Relaxed structures from a DFT study of an ordered monolayer of the carboxylic acid C5H10O2 (R-COOH → RCOO* + H*, R = butyl, H* on a surface anion) on bare anatase TiO2(101)

They can include metastable forms, forms that only their symmetry keeps from distorting, and reference structures, such as a clean host or a free molecule. Many lattices were held, and may come from another functional. Learned potentials proposed many of the starting structures, and made any amorphous part.

A slab (10 C, 20 H, 36 O and 16 Ti atoms), relaxed in rev-vdW-DF2 with the first 12 atoms held:
82
Lattice="1.8875 5.1237 0 -7.5501 0 0 0 0 42" pbc="T T F"
O -3.777 1.525 1
O -0.002 1.525 1
O -5.664 3.627 1.66
O -1.889 3.627 1.66
Ti -3.776 3.12 1.878
Ti -0.001 3.12 1.878
Ti -3.777 0.345 2.408
Ti -0.002 0.345 2.408
O -3.777 5.083 2.402
O -0.002 5.083 2.402
O -3.776 2.171 3.378
O -0.001 2.171 3.378
O -5.664 5.035 4.476
O -1.89 5.034 4.48
Ti -3.778 1.654 5.324
Ti -0.002 1.656 5.332
O -5.665 2.07 5.394
O -1.892 2.071 5.393
O -3.778 3.567 5.982
O -0.004 3.566 5.98
Ti -5.664 3.943 6.058
Ti -1.89 3.935 6.068
O -3.773 0.629 6.887
O -0.009 0.629 6.886
O -5.672 3.546 8.028
O -1.895 3.545 8.044
Ti -3.784 0.226 8.818
Ti -0.006 0.222 8.843
O -5.669 0.619 8.917
O -1.896 0.622 8.935
O -3.783 2.103 9.535
O -0.011 2.1 9.537
Ti -5.671 2.494 9.62
Ti -1.897 2.476 9.656
O -5.665 4.295 10.411
O -1.89 4.31 10.42
O -5.683 2.087 11.565
O -1.904 2.12 11.618
Ti -1.887 3.965 12.337
Ti -5.647 3.928 12.406
O -3.778 4.323 12.431
O -0.002 4.346 12.433
O -3.788 0.671 13.129
O -0.001 0.66 13.16
Ti -1.921 1.049 13.22
Ti -5.702 1.113 13.151
O -5.646 2.841 13.928
O -1.855 2.882 13.965
H -1.55 2.885 14.943
O -1.894 0.501 15.129
O -5.584 0.39 15.164
H -5.061 2.643 15.286
C -5.039 0.938 16.156
C -1.332 1.007 16.193
O -4.747 2.217 16.191
O -1.12 2.236 16.342
H -5.749 4.551 16.79
H -1.967 4.582 17.044
C 0.958 5.113 17.235
H 0.153 4.361 17.318
C -4.677 0.127 17.363
H -3.631 4.565 17.559
H -3.451 1.605 18.357
H 0.296 1.27 18.474
C -0.545 0.563 18.594
C -4.296 0.937 18.6
H -5.134 1.602 18.875
H -1.378 1.166 18.994
H -4.968 4.024 19.211
H -1.183 4.544 19.538
C -5.834 4.593 19.598
H 0.891 3.858 19.666
C -3.934 0.058 19.797
H -2.878 4.487 20.014
H -2.798 1.597 20.848
H -6.619 0.789 20.938
C -7.405 0.019 20.988
C -3.622 0.89 21.041
H -4.498 1.487 21.346
H -0.744 0.485 21.44
H -5.169 4.352 21.671
H -3.335 0.258 21.895

A slab (10 C, 20 H, 36 O and 16 Ti atoms), relaxed in rev-vdW-DF2 with the first 12 atoms held:
82
Lattice="1.8875 5.1237 0 -7.5501 0 0 0 0 42" pbc="T T F"
O -3.777 1.525 1
O -0.002 1.525 1
O -5.664 3.627 1.66
O -1.889 3.627 1.66
Ti -3.776 3.12 1.878
Ti -0.001 3.12 1.878
Ti -3.777 0.345 2.408
Ti -0.002 0.345 2.408
O -3.777 5.083 2.402
O -0.002 5.083 2.402
O -3.776 2.171 3.378
O -0.001 2.171 3.378
O -5.666 5.032 4.481
O -1.888 5.035 4.474
Ti 0 1.644 5.332
Ti -3.782 1.658 5.318
O -5.666 2.065 5.4
O -1.891 2.07 5.389
O -3.78 3.567 5.97
O -0.002 3.563 5.988
Ti -5.667 3.939 6.079
Ti -1.888 3.929 6.057
O -3.773 0.632 6.883
O -0.009 0.626 6.892
O -1.916 3.543 8.022
O -5.653 3.549 8.052
Ti -3.794 0.24 8.797
Ti 0.001 0.21 8.852
O -5.668 0.625 8.932
O -1.896 0.609 8.932
O -0.006 2.111 9.497
O -3.785 2.09 9.568
Ti -1.89 2.468 9.618
Ti -5.674 2.494 9.678
O -5.651 4.311 10.447
O -1.897 4.292 10.383
O -5.773 2.108 11.602
O -1.823 2.137 11.582
Ti -1.89 4.018 12.279
Ti -5.657 3.94 12.452
O -3.774 4.288 12.532
O 0.005 4.388 12.476
O -3.792 0.789 12.715
Ti -5.672 1.123 13.22
Ti -1.944 1.099 13.154
O -0.002 0.636 13.319
O -1.761 2.904 13.938
O -5.741 2.845 13.963
H -1.261 2.997 14.806
O -2.631 0.649 15.036
O -4.908 0.581 15.06
H -5.955 3.21 15.434
C -3.766 0.63 15.633
O -0.64 2.847 16.362
O -5.964 3.309 16.463
C 0.405 3.04 16.997
C -3.75 0.714 17.138
H -3.928 1.786 17.362
H -5.813 0.148 17.507
H -2.73 0.483 17.482
H -2.78 3.927 17.537
C -2.914 4.98 17.844
C 0.449 3.015 18.508
H -0.368 1.039 18.788
H -1.576 2.325 18.835
H -6.072 2.777 18.821
H 0.26 4.052 18.849
C -0.554 2.065 19.158
C -2.795 5.096 19.365
H -4.832 1.026 19.668
H -1.762 4.844 19.666
H -3.637 3.144 19.842
H -4.816 4.472 19.891
C -3.774 4.202 20.122
C -0.454 2.096 20.685
H 0.587 1.875 20.987
H -0.661 3.123 21.039
H -1.192 0.08 21.073
H -2.454 1.334 21.114
H -3.639 4.281 21.213
C -1.405 1.119 21.374
H -1.313 1.171 22.469

A slab (10 C, 20 H, 36 O and 16 Ti atoms), relaxed in rev-vdW-DF2 with the first 12 atoms held:
82
Lattice="1.8875 5.1237 0 -7.5501 0 0 0 0 42" pbc="T T F"
O -3.777 1.525 1
O -0.002 1.525 1
O -5.664 3.627 1.66
O -1.889 3.627 1.66
Ti -3.776 3.12 1.878
Ti -0.001 3.12 1.878
Ti -3.777 0.345 2.408
Ti -0.002 0.345 2.408
O -3.777 5.083 2.402
O -0.002 5.083 2.402
O -3.776 2.171 3.378
O -0.001 2.171 3.378
O -5.662 5.034 4.483
O -1.888 5.034 4.481
Ti -3.777 1.649 5.317
Ti -0.002 1.649 5.318
O -5.665 2.069 5.397
O -1.89 2.069 5.396
O -3.777 3.566 5.985
O -0.001 3.566 5.984
Ti -5.664 3.927 6.085
Ti -1.889 3.926 6.083
O -3.782 0.637 6.887
O -0.008 0.636 6.89
O -1.885 3.56 8.045
O -5.664 3.559 8.051
Ti -3.783 0.247 8.804
Ti -0.006 0.246 8.808
O -5.671 0.648 8.931
O -1.895 0.643 8.936
O -3.782 2.117 9.553
O -0.004 2.118 9.558
Ti -5.668 2.491 9.69
Ti -1.894 2.489 9.684
O -5.677 4.335 10.415
O -1.925 4.337 10.406
O -5.653 2.17 11.641
O -1.882 2.172 11.621
Ti -5.697 4.038 12.325
Ti -1.912 4.043 12.315
O -3.806 4.424 12.446
O -0.029 4.432 12.404
O -3.804 0.743 13.138
O -0.026 0.739 13.141
Ti -5.703 1.134 13.292
Ti -1.927 1.148 13.28
O -5.763 2.959 13.985
O -1.944 2.964 13.955
H -6.146 3.311 14.889
H -2.31 3.346 14.88
O -5.692 0.471 15.144
O -1.919 0.45 15.08
O -2.793 3.841 16.13
O 0.872 3.86 16.21
C -3.483 4.894 16.179
C 0.258 4.954 16.179
H -2.94 1.156 17.203
C -2.063 0.534 17.446
H -6.725 0.919 17.36
C -5.84 0.284 17.523
H -1.263 1.265 17.683
H -5.051 0.971 17.886
H -5.01 3.645 18.161
H -1.234 4.026 18.369
C -4.212 4.305 18.55
H -3.311 3.675 18.646
C -0.435 4.74 18.637
H 0.461 4.131 18.84
H -3.614 1.014 19.66
H -7.379 0.378 19.825
C -2.721 0.403 19.886
C -4.608 4.846 19.924
H -1.922 1.128 20.136
H -5.688 0.365 20.317
H -5.718 3.075 20.557
C -4.905 3.726 20.922
H -1.885 3.882 20.854
H -4.019 3.087 21.073
C -1.113 4.631 21.091
H -0.207 4.085 21.398
H -5.203 4.122 21.905
H -3.352 0.087 21.959

A slab (10 C, 20 H, 52 O and 24 Ti atoms), relaxed in rev-vdW-DF2 with the first 18 atoms held:
106
Lattice="-5.6626 -5.1237 0 5.6626 -5.1237 0 0 0 42" pbc="T T F"
O -0.002 -8.722 1
O -1.889 -3.598 1
O 1.886 -3.598 1
O -1.889 -6.62 1.66
O 1.886 -6.62 1.66
O -0.002 -1.496 1.66
Ti -0.001 -7.128 1.878
Ti -1.889 -2.004 1.878
Ti 1.886 -2.004 1.878
Ti -0.002 -9.903 2.408
O -3.777 -5.164 2.402
O -0.002 -5.164 2.402
O 3.773 -5.164 2.402
Ti -1.89 -4.779 2.408
Ti 1.885 -4.779 2.408
O -0.001 -8.077 3.378
O -1.889 -2.953 3.378
O 1.886 -2.953 3.378
O -1.893 -5.213 4.482
O 1.885 -5.209 4.482
O 0 -0.089 4.479
Ti -0.005 -8.589 5.32
Ti -1.888 -3.471 5.323
Ti 1.886 -3.477 5.324
O -1.892 -8.174 5.395
O 1.885 -8.179 5.401
O -0.001 -3.049 5.393
O -3.777 -6.677 5.991
O -0.005 -6.681 5.979
O 3.775 -6.68 5.981
Ti -1.893 -6.311 6.077
Ti 1.886 -6.317 6.083
Ti -0.001 -1.188 6.068
O -0.015 -9.612 6.883
O -1.875 -4.49 6.887
O 1.884 -4.483 6.894
O 1.884 -6.69 8.025
O -1.892 -6.688 8.056
O 0 -1.562 8.054
Ti -0.003 -9.994 8.808
Ti -1.89 -4.88 8.821
Ti 1.887 -4.897 8.824
O -3.776 -4.501 8.907
O 3.766 -4.478 8.946
O 0.005 -4.479 8.951
O 0 -8.126 9.511
O -1.89 -3.005 9.511
O 1.886 -3.014 9.607
Ti 1.886 -7.772 9.661
Ti -1.891 -7.748 9.677
Ti -0.002 -2.621 9.664
O 1.892 -5.972 10.387
O -1.906 -5.898 10.435
O 0.011 -0.762 10.43
O 1.885 -8.167 11.598
O -1.768 -8.066 11.62
O -0.121 -2.922 11.609
Ti 1.894 -6.323 12.336
Ti 0.023 -1.053 12.338
Ti -1.91 -6.204 12.361
O -3.778 -5.868 12.488
O -0.004 -5.887 12.493
O 3.777 -5.885 12.507
O 1.889 -4.332 12.672
Ti 0.05 -4.02 13.139
O -1.862 -4.418 13.24
Ti 3.705 -4.015 13.18
O -0.031 -9.539 13.259
Ti -3.777 -3.904 13.362
O 1.89 -7.311 13.931
O -1.962 -7.345 13.981
O 0.043 -2.212 13.978
H 0.695 -2.064 14.712
H -2.591 -7.077 14.754
O 2.994 -4.605 15.038
O 0.728 -4.523 14.969
O -3.795 -4.598 15.259
C 1.835 -4.87 15.513
O -3.634 -6.768 15.833
C -3.96 -5.563 16.085
H 0.272 -7.113 16.3
H -0.86 -0.865 16.623
H -0.432 -5.574 16.792
C 1.73 -5.612 16.821
H 2.558 -6.334 16.865
C 0.374 -6.288 17.03
H -1.942 -3.199 17.129
H 0.534 -2.898 17.267
H 0.841 -9.298 17.442
C -4.632 -5.254 17.402
H 1.924 -4.864 17.617
C -0.287 -0.922 17.568
H -1.336 -8.285 17.885
C -0.111 -2.382 17.993
C -1.446 -3.119 18.112
H -3.938 -5.515 18.221
H 4.765 -5.522 18.326
H -2.004 -6.75 18.453
C 0.175 -6.813 18.451
H -1.306 -4.141 18.498
C -1.193 -7.477 18.622
H 0.978 -7.528 18.709
H -2.133 -2.596 18.799
H 0.423 -2.408 18.962
H 0.277 -5.977 19.169
H -1.321 -7.902 19.63

A slab (10 C, 20 H, 52 O and 24 Ti atoms), relaxed in rev-vdW-DF2 with the first 18 atoms held:
106
Lattice="-9.4376 5.1237 0 -1.8875 -5.1237 0 0 0 42" pbc="T T F"
O -1.889 -3.598 1
O -7.552 1.525 1
O -3.777 1.525 1
O -7.552 -1.496 1.66
O -3.777 -1.496 1.66
O -9.44 3.627 1.66
Ti -5.664 -2.004 1.878
Ti -1.889 -2.004 1.878
Ti -7.551 3.12 1.878
Ti -1.89 -4.779 2.408
O -9.439 -0.04 2.402
O -5.664 -0.04 2.402
O -1.889 -0.04 2.402
Ti -7.552 0.345 2.408
Ti -3.777 0.345 2.408
O -5.664 -2.953 3.378
O -1.889 -2.953 3.378
O -7.552 2.171 3.378
O -7.556 -0.089 4.485
O -3.776 -0.087 4.473
O -9.437 5.032 4.485
Ti -1.888 -3.473 5.326
Ti -7.555 1.655 5.322
Ti -3.779 1.651 5.322
O -3.776 -3.055 5.391
O -9.44 2.072 5.395
O -5.668 2.072 5.397
O -5.669 -1.556 5.975
O -1.887 -1.558 5.985
O -7.553 3.565 5.991
Ti -7.553 -1.189 6.075
Ti -3.778 -1.193 6.065
Ti -9.441 3.936 6.079
O -1.881 -4.495 6.893
O -7.561 0.638 6.892
O -3.783 0.633 6.882
O -3.786 -1.578 8.012
O -7.548 -1.558 8.06
O -9.43 3.551 8.063
Ti -1.887 -4.896 8.831
Ti -3.78 0.224 8.818
Ti -7.557 0.251 8.818
O -1.892 0.608 8.919
O -5.672 0.653 8.928
O -9.438 0.633 8.953
O -1.885 -3.01 9.503
O -5.666 -3.026 9.553
Ti -3.78 -2.646 9.63
O -7.559 2.118 9.577
Ti -9.446 2.493 9.687
Ti -5.662 2.492 9.671
O -7.555 -0.771 10.436
O -3.811 -0.839 10.375
O -9.439 4.325 10.449
O -3.68 -3.021 11.553
O -5.672 2.19 11.61
O -9.51 2.136 11.663
Ti -3.738 -1.203 12.331
Ti -7.571 -1.064 12.337
Ti -9.486 3.986 12.383
O -5.671 -0.787 12.505
O -1.882 -0.801 12.491
O -9.468 -0.711 12.467
O -3.766 0.77 12.718
Ti -5.577 1.075 13.15
O -7.523 0.711 13.15
O -1.932 -4.443 13.326
Ti -3.836 -3.925 13.25
Ti -9.499 1.082 13.278
O -3.811 -2.229 13.901
O -9.4 2.916 14.011
O -5.796 2.895 13.983
H -6.408 3.004 14.745
H -8.834 2.888 14.875
O -4.946 0.553 15.012
O -2.677 0.508 15.052
O -9.194 0.531 15.193
C -3.82 0.18 15.512
H -2.406 -2.092 16.01
C -8.264 1.014 15.969
O -7.943 2.237 15.961
H -7.107 -0.724 16.182
H -4.787 -1.326 16.625
C -3.882 -0.703 16.733
C -7.545 0.033 16.859
C -2.65 -1.577 16.955
H -1.776 -0.95 17.206
H -1.554 -4.135 17.271
H -6.71 0.557 17.347
H -9.354 -1.031 17.405
H -4.065 -0.045 17.606
H -5.534 2.561 17.728
H -3.809 -3.185 17.807
C -8.434 -0.672 17.892
C -2.893 -2.612 18.053
C -1.721 -3.576 18.206
H -10.228 2.094 18.44
C -7.713 -1.859 18.531
H -8.734 0.047 18.675
H -1.893 -4.308 19.012
H -3.096 -2.1 19.013
H -6.772 -1.519 19.004
H -7.645 2.222 19.106
C -6.696 2.547 19.561
H -6.195 1.656 19.973
H -6.943 3.211 20.405

A slab (10 C, 20 H, 52 O and 24 Ti atoms), relaxed in rev-vdW-DF2 with the first 18 atoms held:
106
Lattice="-9.4376 5.1237 0 -1.8875 -5.1237 0 0 0 42" pbc="T T F"
O -1.889 -3.598 1
O -7.552 1.525 1
O -3.777 1.525 1
O -7.552 -1.496 1.66
O -3.777 -1.496 1.66
O -9.44 3.627 1.66
Ti -5.664 -2.004 1.878
Ti -1.889 -2.004 1.878
Ti -7.551 3.12 1.878
Ti -1.89 -4.779 2.408
O -9.439 -0.04 2.402
O -5.664 -0.04 2.402
O -1.889 -0.04 2.402
Ti -7.552 0.345 2.408
Ti -3.777 0.345 2.408
O -5.664 -2.953 3.378
O -1.889 -2.953 3.378
O -7.552 2.171 3.378
O -7.551 -0.093 4.485
O -3.779 -0.091 4.485
O -9.438 5.037 4.469
Ti -1.892 -3.451 5.326
Ti -7.547 1.632 5.33
Ti -3.784 1.643 5.317
O -3.781 -3.057 5.398
O -9.438 2.07 5.389
O -5.664 2.062 5.403
O -5.666 -1.558 5.98
O -1.89 -1.56 5.977
O -7.551 3.566 5.984
Ti -9.429 3.941 6.027
Ti -7.553 -1.193 6.094
Ti -3.788 -1.2 6.09
O -1.896 -4.493 6.881
O -7.553 0.623 6.896
O -3.778 0.63 6.896
O -3.784 -1.582 8.047
O -9.443 3.554 8.011
O -7.535 -1.587 8.053
Ti -1.898 -4.866 8.814
Ti -3.794 0.223 8.81
Ti -7.54 0.185 8.851
O -9.44 0.619 8.913
O -1.896 0.617 8.945
O -5.666 0.612 8.95
O -1.886 -3.024 9.524
O -7.551 2.105 9.513
Ti -9.418 2.492 9.542
O -5.67 -3.032 9.584
Ti -3.788 -2.658 9.696
Ti -5.674 2.48 9.719
O -7.58 -0.827 10.441
O -3.796 -0.822 10.415
O -9.438 4.296 10.406
O -9.406 2.096 11.535
O -3.72 -2.999 11.626
O -5.735 2.087 11.633
Ti -3.845 -1.109 12.324
Ti -9.506 4.022 12.333
O -5.702 -0.785 12.43
O -1.901 -0.74 12.408
Ti -7.558 -1.229 12.46
O -9.465 -0.774 12.458
Ti -9.433 1.111 13.015
O -3.795 0.722 13.075
O -1.883 -4.489 13.238
Ti -3.822 -4.006 13.289
O -7.606 0.666 13.305
Ti -5.708 1.144 13.355
O -9.576 2.802 13.938
O -3.814 -2.203 13.964
O -5.677 2.859 13.992
H -10.062 3.169 14.802
H -4.115 -1.84 14.939
O -5.524 0.309 15.108
O -2.001 0.399 15.088
H -9.46 0.956 15.872
O -1.133 -1.421 16.072
H -7.727 -0.856 16.139
C -1.583 -0.251 16.13
O -4.51 -1.366 16.203
C -5.193 -0.305 16.188
H -10.183 -0.572 16.462
H -7.147 1.608 16.571
C -9.489 0.241 16.714
C -8.092 -0.288 17.015
H -2.765 -3.789 17.283
C -1.614 0.521 17.429
C -7.11 0.833 17.356
C -5.673 0.32 17.48
H -2.586 1.041 17.497
H -9.901 0.799 17.573
H -4.986 1.158 17.703
H -8.137 -1.008 17.855
H -2.877 -1.744 18.344
H -5.565 -0.422 18.286
H -7.406 1.323 18.301
H -0.448 -0.963 18.469
C -1.303 -0.297 18.679
C -2.487 -1.13 19.173
H -3.308 -0.448 19.461
H -0.981 0.387 19.483
H -1.328 -2.736 20.084
C -2.115 -2.014 20.362
H -2.98 -2.585 20.733
H -1.728 -1.411 21.2

A slab (5 C, 10 H, 34 O and 16 Ti atoms), relaxed in rev-vdW-DF2 with the first 12 atoms held:
65
Lattice="1.8875 5.1237 0 -7.5501 0 0 0 0 42" pbc="T T F"
O -3.777 1.525 1
O -0.002 1.525 1
O -5.664 3.627 1.66
O -1.889 3.627 1.66
Ti -3.776 3.12 1.878
Ti -0.001 3.12 1.878
Ti -3.777 0.345 2.408
Ti -0.002 0.345 2.408
O -3.777 5.083 2.402
O -0.002 5.083 2.402
O -3.776 2.171 3.378
O -0.001 2.171 3.378
O -5.662 5.038 4.479
O -1.892 5.034 4.485
Ti -3.775 1.647 5.334
Ti -0.009 1.664 5.313
O -5.667 2.076 5.391
O -1.892 2.07 5.4
O -3.777 3.566 6
O -0.006 3.572 5.971
Ti -5.665 3.929 6.062
Ti -1.893 3.946 6.085
O -3.787 0.631 6.893
O -0.005 0.642 6.886
O -5.699 3.553 8.029
O -1.861 3.56 8.063
Ti -0.027 0.263 8.788
Ti -3.774 0.219 8.863
O -5.678 0.627 8.93
O -1.895 0.642 8.943
O -3.781 2.131 9.48
O -0.011 2.096 9.612
Ti -5.658 2.474 9.624
Ti -1.902 2.517 9.696
O -5.683 4.305 10.377
O -1.91 4.335 10.458
O -2.045 2.14 11.619
O -5.517 2.156 11.607
Ti -5.718 4.07 12.248
Ti -1.908 3.941 12.498
O -0.03 4.34 12.483
O -3.802 4.373 12.57
O -0.022 0.823 12.708
Ti -5.708 1.116 13.165
Ti -1.904 1.169 13.25
O -3.799 0.689 13.355
O -1.829 2.849 13.986
O -5.776 2.97 13.965
H 1.005 3.133 14.549
O -1.144 0.412 15.049
O -6.435 0.674 15.053
C 0.014 0.299 15.585
H -3.495 3.552 15.738
H -1.484 2.507 16.74
C -3.452 3.425 16.831
H 1.363 3.886 16.95
H -1.452 4.264 17.006
C -5.595 4.82 16.975
H -3.974 2.473 17.052
C -1.989 3.333 17.261
H -5.485 0.38 17.41
C -4.188 4.577 17.52
H -0.506 0.382 17.625
H -1.895 3.171 18.349
H -4.26 4.376 18.603

A slab (5 C, 10 H, 34 O and 16 Ti atoms), relaxed in rev-vdW-DF2 with the first 12 atoms held:
65
Lattice="1.8875 5.1237 0 -7.5501 0 0 0 0 42" pbc="T T F"
O -3.777 1.525 1
O -0.002 1.525 1
O -5.664 3.627 1.66
O -1.889 3.627 1.66
Ti -3.776 3.12 1.878
Ti -0.001 3.12 1.878
Ti -3.777 0.345 2.408
Ti -0.002 0.345 2.408
O -3.777 5.083 2.402
O -0.002 5.083 2.402
O -3.776 2.171 3.378
O -0.001 2.171 3.378
O -5.663 5.035 4.469
O -1.892 5.031 4.484
Ti -3.778 1.641 5.325
Ti -0.004 1.663 5.334
O -5.663 2.065 5.395
O -1.894 2.067 5.396
O -3.779 3.567 5.981
O -0.004 3.563 5.972
Ti -5.662 3.946 6.032
Ti -1.896 3.928 6.081
O -3.768 0.62 6.895
O -0.016 0.625 6.884
O -5.679 3.541 8.005
O -1.891 3.528 8.051
Ti -3.783 0.188 8.826
Ti -0.01 0.221 8.849
O -5.668 0.602 8.906
O -1.9 0.592 8.961
O -3.781 2.091 9.511
O -0.013 2.085 9.535
Ti -5.663 2.493 9.551
Ti -1.907 2.45 9.692
O -5.653 4.268 10.405
O -1.905 4.277 10.44
O -5.655 2.051 11.5
O -1.93 2.067 11.642
Ti -5.66 3.909 12.422
Ti -1.897 3.914 12.37
O -0.008 4.331 12.438
O -3.775 4.26 12.473
Ti -5.67 1.136 13.03
O -3.812 0.619 13.222
O 0.022 0.62 13.171
Ti -1.901 1.022 13.302
O -5.697 2.755 13.89
O -1.806 2.827 14.008
H -1.28 3.133 14.898
O -1.848 0.292 15.101
H -7.102 1.07 15.89
H -4.568 4.529 15.866
O -0.496 3.451 16.041
C 0.188 4.507 16.012
H -4.159 0.444 16.302
H -4.837 2.078 16.427
C -6.898 0.186 16.517
C -4.621 1.16 16.999
C 1.209 4.799 17.084
C -5.896 0.574 17.603
H -1.116 0.461 17.729
H 1.342 3.895 17.698
H -3.874 1.409 17.77
H -3.763 4.813 18.22
H -6.368 1.308 18.282

A slab (5 C, 10 H, 34 O and 16 Ti atoms), relaxed in rev-vdW-DF2 with the first 12 atoms held:
65
Lattice="1.8875 5.1237 0 -7.5501 0 0 0 0 42" pbc="T T F"
O -3.777 1.525 1
O -0.002 1.525 1
O -5.664 3.627 1.66
O -1.889 3.627 1.66
Ti -3.776 3.12 1.878
Ti -0.001 3.12 1.878
Ti -3.777 0.345 2.408
Ti -0.002 0.345 2.408
O -3.777 5.083 2.402
O -0.002 5.083 2.402
O -3.776 2.171 3.378
O -0.001 2.171 3.378
O -5.66 5.036 4.48
O -1.894 5.033 4.484
Ti -3.778 1.656 5.321
Ti -0.003 1.65 5.324
O -5.665 2.071 5.395
O -1.893 2.071 5.396
O -3.777 3.565 5.998
O -0.006 3.57 5.97
Ti -5.668 3.934 6.074
Ti -1.888 3.935 6.074
O -3.774 0.631 6.887
O -0.011 0.638 6.891
O -5.701 3.549 8.025
O -1.862 3.562 8.065
Ti -3.779 0.247 8.811
Ti -0.011 0.228 8.83
O -5.672 0.619 8.921
O -1.893 0.646 8.95
O -3.778 2.132 9.477
O -0.013 2.093 9.61
Ti -5.671 2.483 9.643
Ti -1.898 2.496 9.682
O -5.675 4.287 10.39
O -1.886 4.356 10.448
O -5.539 2.11 11.571
O -2.031 2.181 11.641
Ti -5.622 3.944 12.349
Ti -1.924 4.054 12.35
O -3.77 4.344 12.53
O -0.004 4.373 12.48
O 0.008 0.797 12.734
Ti -1.809 1.064 13.171
O -3.779 0.668 13.331
Ti -5.691 1.209 13.251
O -5.706 2.907 13.915
O -1.807 2.889 13.997
H -1.316 3.156 14.796
O -1.184 0.481 15.044
O -6.459 0.528 15.078
C -0.038 0.202 15.565
H -3.616 3.334 15.752
H 1.277 3.629 16.679
C -3.596 3.194 16.845
H -1.616 2.274 16.877
C -5.742 4.579 16.882
H -4.107 2.231 17.036
H -1.606 4.053 17.078
C -2.149 3.125 17.331
H -0.744 0.032 17.55
H -5.673 0.13 17.483
C -4.379 4.322 17.52
H -2.094 3.003 18.427
H -4.523 4.084 18.589
